Relaxed structures from a DFT study of atomic O adsorbed on Ru(0001) precovered with 2.0 CH2CHCHCH2 per nm²

They can include metastable forms and reference structures, such as a clean host or a free molecule. Learned potentials proposed many of the starting structures, and made any amorphous part.

A slab (C8H12ORu64), relaxed in rev-vdW-DF2 with the first 32 atoms held:
85
Lattice="10.8425 0 0 -5.4212 9.3898 0 0 0 22.5" pbc="T T F"
Ru 0 1.565 6
Ru 2.711 1.565 6
Ru 5.421 1.565 6
Ru 8.132 1.565 6
Ru -1.355 3.912 6
Ru 1.355 3.912 6
Ru 4.066 3.912 6
Ru 6.777 3.912 6
Ru -2.711 6.26 6
Ru 0 6.26 6
Ru 2.711 6.26 6
Ru 5.421 6.26 6
Ru -4.066 8.607 6
Ru -1.355 8.607 6
Ru 1.355 8.607 6
Ru 4.066 8.607 6
Ru 1.355 0.783 8.138
Ru 4.066 0.783 8.138
Ru 6.777 0.783 8.138
Ru 9.487 0.783 8.138
Ru 0 3.13 8.138
Ru 2.711 3.13 8.138
Ru 5.421 3.13 8.138
Ru 8.132 3.13 8.138
Ru -1.355 5.477 8.138
Ru 1.355 5.477 8.138
Ru 4.066 5.477 8.138
Ru 6.777 5.477 8.138
Ru -2.711 7.825 8.138
Ru 0 7.825 8.138
Ru 2.711 7.825 8.138
Ru 5.421 7.825 8.138
Ru 8.137 1.568 10.232
Ru 4.054 3.925 10.242
Ru 5.426 1.547 10.268
Ru -0.004 1.565 10.287
Ru 2.727 1.567 10.272
Ru -1.354 3.907 10.286
Ru 1.365 3.906 10.274
Ru 6.796 3.912 10.273
Ru 0.015 6.242 10.263
Ru 2.703 6.248 10.269
Ru -2.705 6.259 10.273
Ru 5.428 6.255 10.261
Ru -4.053 8.598 10.274
Ru -1.36 8.608 10.276
Ru 1.36 8.61 10.275
Ru 4.07 8.608 10.296
Ru 1.315 0.773 12.326
Ru 4.071 0.809 12.35
Ru 0.058 3.142 12.324
Ru 5.415 3.126 12.336
Ru -1.368 5.45 12.349
Ru 1.371 5.432 12.336
Ru 4.071 5.493 12.319
Ru -2.719 7.835 12.348
Ru 5.437 7.864 12.317
Ru 9.564 0.745 12.396
Ru 6.756 0.78 12.351
Ru 2.69 3.086 12.357
Ru 8.163 3.184 12.378
Ru 6.792 5.478 12.387
Ru 2.732 7.79 12.379
Ru -0.014 7.852 12.372
O 8.154 1.568 13.567
C 4.045 2.453 14.181
C -1.179 7.033 14.166
C 5.338 4.624 14.293
H 4.342 5.157 14.34
C 1.345 7.072 14.343
H 3.088 3.001 14.426
H -1.186 5.926 14.391
H 1.335 5.951 14.414
C 5.275 3.198 14.458
C 6.512 5.427 14.544
C 0.067 7.723 14.489
H 3.994 1.451 14.649
H -2.092 7.503 14.585
C 2.609 7.727 14.556
H 6.331 6.437 14.928
H 2.575 8.751 14.946
H 6.102 2.696 14.972
H 7.35 4.912 15.03
H 3.414 7.123 14.983
H 0.03 8.677 15.027

A slab (C8H12ORu64), relaxed in rev-vdW-DF2 with the first 32 atoms held:
85
Lattice="10.8425 0 0 -5.4212 9.3898 0 0 0 22.5" pbc="T T F"
Ru 0 1.565 6
Ru 2.711 1.565 6
Ru 5.421 1.565 6
Ru 8.132 1.565 6
Ru -1.355 3.912 6
Ru 1.355 3.912 6
Ru 4.066 3.912 6
Ru 6.777 3.912 6
Ru -2.711 6.26 6
Ru 0 6.26 6
Ru 2.711 6.26 6
Ru 5.421 6.26 6
Ru -4.066 8.607 6
Ru -1.355 8.607 6
Ru 1.355 8.607 6
Ru 4.066 8.607 6
Ru 1.355 0.783 8.138
Ru 4.066 0.783 8.138
Ru 6.777 0.783 8.138
Ru 9.487 0.783 8.138
Ru 0 3.13 8.138
Ru 2.711 3.13 8.138
Ru 5.421 3.13 8.138
Ru 8.132 3.13 8.138
Ru -1.355 5.477 8.138
Ru 1.355 5.477 8.138
Ru 4.066 5.477 8.138
Ru 6.777 5.477 8.138
Ru -2.711 7.825 8.138
Ru 0 7.825 8.138
Ru 2.711 7.825 8.138
Ru 5.421 7.825 8.138
Ru 0.011 6.261 10.228
Ru 0.006 1.548 10.265
Ru 2.717 1.554 10.254
Ru 5.419 1.563 10.27
Ru 8.138 1.571 10.266
Ru -1.35 3.914 10.288
Ru 1.358 3.915 10.27
Ru 4.069 3.909 10.268
Ru 6.777 3.898 10.286
Ru 2.712 6.246 10.272
Ru 5.43 6.249 10.255
Ru -2.705 6.25 10.29
Ru -4.073 8.608 10.269
Ru -1.348 8.587 10.304
Ru 1.356 8.604 10.288
Ru 4.073 8.607 10.261
Ru 4.111 0.745 12.335
Ru 6.794 0.75 12.319
Ru 1.334 0.806 12.335
Ru 9.448 0.81 12.315
Ru -0.019 3.066 12.337
Ru 8.171 3.151 12.331
Ru 6.82 5.438 12.337
Ru 4.019 5.5 12.336
Ru 2.744 7.847 12.338
Ru 5.444 3.122 12.383
Ru 2.687 3.171 12.377
Ru -1.398 5.432 12.376
Ru 1.388 5.474 12.364
Ru -2.722 7.841 12.378
Ru 5.396 7.849 12.382
Ru 0.015 7.908 12.393
O 0.006 6.264 13.554
C 1.547 2.294 14.175
C 4.238 7.002 14.18
H 4.057 1.172 14.347
C 4.077 2.302 14.297
C 6.763 7.027 14.317
H 1.539 1.182 14.376
H 4.229 5.892 14.386
H 6.756 5.899 14.363
C 2.809 2.962 14.49
C 5.491 7.677 14.502
H 0.65 2.753 14.632
C 5.358 2.909 14.556
H 3.334 7.464 14.621
C -2.807 7.658 14.55
H 6.154 2.243 14.903
H -1.987 7.014 14.879
H 2.784 3.894 15.064
H 5.348 3.879 15.066
H -2.833 8.63 15.056
H 5.458 8.619 15.058

A slab (C8H12ORu64), relaxed in rev-vdW-DF2 with the first 32 atoms held:
85
Lattice="10.8425 0 0 -5.4212 9.3898 0 0 0 22.5" pbc="T T F"
Ru 0 1.565 6
Ru 2.711 1.565 6
Ru 5.421 1.565 6
Ru 8.132 1.565 6
Ru -1.355 3.912 6
Ru 1.355 3.912 6
Ru 4.066 3.912 6
Ru 6.777 3.912 6
Ru -2.711 6.26 6
Ru 0 6.26 6
Ru 2.711 6.26 6
Ru 5.421 6.26 6
Ru -4.066 8.607 6
Ru -1.355 8.607 6
Ru 1.355 8.607 6
Ru 4.066 8.607 6
Ru 1.355 0.783 8.138
Ru 4.066 0.783 8.138
Ru 6.777 0.783 8.138
Ru 9.487 0.783 8.138
Ru 0 3.13 8.138
Ru 2.711 3.13 8.138
Ru 5.421 3.13 8.138
Ru 8.132 3.13 8.138
Ru -1.355 5.477 8.138
Ru 1.355 5.477 8.138
Ru 4.066 5.477 8.138
Ru 6.777 5.477 8.138
Ru -2.711 7.825 8.138
Ru 0 7.825 8.138
Ru 2.711 7.825 8.138
Ru 5.421 7.825 8.138
Ru 8.138 1.568 10.228
Ru -0.001 1.562 10.291
Ru 2.728 1.552 10.252
Ru 5.425 1.554 10.267
Ru -1.356 3.902 10.299
Ru 1.36 3.905 10.274
Ru 4.064 3.921 10.261
Ru 6.793 3.903 10.288
Ru 0.012 6.249 10.254
Ru 2.714 6.243 10.258
Ru -2.701 6.261 10.279
Ru 5.428 6.264 10.267
Ru -4.06 8.599 10.285
Ru -1.358 8.6 10.271
Ru 1.357 8.611 10.275
Ru 4.074 8.606 10.286
Ru 4.107 0.772 12.325
Ru 0.037 3.126 12.348
Ru 1.374 5.468 12.321
Ru 4.106 5.504 12.306
Ru 6.773 5.463 12.327
Ru 5.434 7.847 12.331
Ru 9.535 0.738 12.381
Ru 1.315 0.788 12.355
Ru 6.751 0.784 12.351
Ru 2.703 3.151 12.369
Ru 5.413 3.158 12.37
Ru 8.137 3.208 12.395
Ru -1.39 5.472 12.357
Ru -2.724 7.792 12.352
Ru 2.736 7.782 12.373
Ru -0.008 7.857 12.37
O 8.15 1.566 13.566
C 1.49 2.285 14.179
C -1.186 6.985 14.181
C 4.017 2.337 14.309
H 1.311 5.874 14.345
C 1.342 7.005 14.298
H 1.494 1.171 14.392
H 4.012 1.207 14.351
H -1.195 5.874 14.397
C 2.74 2.972 14.495
C 5.282 2.985 14.542
C 2.623 7.62 14.541
C 0.072 7.661 14.487
H 0.585 2.728 14.638
H -2.083 7.445 14.636
H 6.108 2.358 14.891
H 3.417 6.971 14.922
H 5.241 3.973 15.014
H 2.617 8.622 14.987
H 2.706 3.91 15.06
H 0.055 8.598 15.053

A slab (C8H12ORu64), relaxed in rev-vdW-DF2 with the first 32 atoms held:
85
Lattice="10.8425 0 0 -5.4212 9.3898 0 0 0 22.5" pbc="T T F"
Ru 0 1.565 6
Ru 2.711 1.565 6
Ru 5.421 1.565 6
Ru 8.132 1.565 6
Ru -1.355 3.912 6
Ru 1.355 3.912 6
Ru 4.066 3.912 6
Ru 6.777 3.912 6
Ru -2.711 6.26 6
Ru 0 6.26 6
Ru 2.711 6.26 6
Ru 5.421 6.26 6
Ru -4.066 8.607 6
Ru -1.355 8.607 6
Ru 1.355 8.607 6
Ru 4.066 8.607 6
Ru 1.355 0.783 8.138
Ru 4.066 0.783 8.138
Ru 6.777 0.783 8.138
Ru 9.487 0.783 8.138
Ru 0 3.13 8.138
Ru 2.711 3.13 8.138
Ru 5.421 3.13 8.138
Ru 8.132 3.13 8.138
Ru -1.355 5.477 8.138
Ru 1.355 5.477 8.138
Ru 4.066 5.477 8.138
Ru 6.777 5.477 8.138
Ru -2.711 7.825 8.138
Ru 0 7.825 8.138
Ru 2.711 7.825 8.138
Ru 5.421 7.825 8.138
Ru 0.002 6.261 10.235
Ru 0.017 1.551 10.265
Ru 2.716 1.568 10.278
Ru 5.42 1.577 10.253
Ru 8.149 1.572 10.26
Ru -1.349 3.918 10.274
Ru 1.374 3.913 10.285
Ru 4.067 3.907 10.277
Ru 6.78 3.9 10.276
Ru -2.698 6.246 10.27
Ru 5.433 6.245 10.255
Ru 2.714 6.254 10.289
Ru -4.066 8.61 10.258
Ru -1.336 8.598 10.294
Ru 1.354 8.589 10.288
Ru 4.076 8.608 10.258
Ru 4.072 0.744 12.347
Ru 1.365 0.822 12.319
Ru 6.819 0.78 12.325
Ru 9.528 0.797 12.3
Ru 0.017 3.068 12.315
Ru 5.404 3.138 12.339
Ru 2.689 3.165 12.336
Ru 6.813 5.453 12.325
Ru 2.765 7.822 12.34
Ru 8.162 3.148 12.384
Ru 1.396 5.431 12.391
Ru -1.383 5.459 12.367
Ru 4.017 5.469 12.363
Ru -2.733 7.834 12.369
Ru 5.416 7.847 12.365
Ru -0.012 7.92 12.442
O 0.016 6.207 13.579
C 5.276 0.004 14.25
C 4.123 6.973 14.175
C 6.65 2.156 14.293
H 5.675 2.735 14.343
H 6.627 5.891 14.343
C 6.645 7.021 14.307
H 4.36 0.67 14.376
H 4.119 5.865 14.411
C 6.532 0.74 14.47
C 7.861 2.922 14.529
C -2.921 7.655 14.526
C 5.375 7.66 14.494
H 3.219 7.42 14.634
H -2.119 7.01 14.899
H -0.305 8.529 14.909
H 7.336 0.233 15.014
H 8.693 2.361 14.973
H 7.725 3.905 14.992
H -2.959 8.643 15.002
H 5.343 8.61 15.037
